Relaxed structures: HfNCl on GaSe

In the stack, the two sheets are strained by up to about 3% to share a cell.

The stack (Cl14Ga14Hf14N14Se14), relaxed in r2SCAN+rVV10:
70
Lattice="9.68 0 0 -4.84 8.3831 0 0 0 28.4687" pbc="T T F"
Se 4.149 0.8 6.96
Se 0.689 1.996 6.964
Se 6.913 3.192 6.96
Se 3.459 4.39 6.96
Se 0 5.589 6.959
Se -3.456 6.788 6.964
Se 2.766 7.982 6.964
Ga 0 0 8.172
Ga 6.222 1.194 8.166
Ga 2.762 2.398 8.166
Ga -0.696 3.597 8.165
Ga 5.535 4.791 8.166
Ga 2.073 5.981 8.165
Ga -1.377 7.187 8.165
Ga 9.678 0.001 10.595
Ga 6.221 1.194 10.595
Ga 2.763 2.398 10.594
Ga -0.699 3.6 10.593
Ga 5.536 4.788 10.593
Ga 2.072 5.977 10.592
Ga -1.371 7.189 10.591
Se 4.146 0.803 11.804
Se 0.683 2 11.796
Se 6.915 3.191 11.805
Se 3.461 4.39 11.803
Se 0.001 5.59 11.808
Se -3.45 6.79 11.786
Se 2.763 7.974 11.796
Cl 7.917 0.579 15.333
Cl 1.701 1.765 15.333
Cl 5.148 2.964 15.323
Cl -1.071 4.162 15.323
Cl 2.381 5.364 15.326
Cl 5.835 6.553 15.344
Cl -0.382 7.749 15.325
Hf 5.842 0.969 17.095
Hf -0.382 2.166 17.096
Hf 3.076 3.363 17.095
Hf 6.533 4.561 17.096
Hf 0.31 5.759 17.094
Hf 3.767 6.956 17.097
Hf -2.455 8.154 17.097
N 0.31 0.171 17.514
N 3.769 1.367 17.515
N 7.223 2.567 17.514
N 1.001 3.763 17.513
N 4.457 4.958 17.515
N -1.763 6.157 17.514
N 1.692 7.356 17.513
N 5.843 0.968 19.212
N -0.382 2.166 19.212
N 3.075 3.363 19.212
N 6.533 4.562 19.212
N 0.31 5.759 19.212
N 3.767 6.957 19.212
N -2.456 8.154 19.212
Hf 0.31 0.17 19.63
Hf 3.768 1.368 19.631
Hf 7.224 2.565 19.63
Hf 1.001 3.763 19.63
Hf 4.458 4.96 19.631
Hf -1.764 6.158 19.631
Hf 1.693 7.355 19.63
Cl 7.917 0.569 21.397
Cl 1.692 1.767 21.396
Cl 5.151 2.965 21.397
Cl -1.073 4.161 21.397
Cl 2.385 5.359 21.396
Cl 5.839 6.558 21.397
Cl -0.381 7.755 21.396
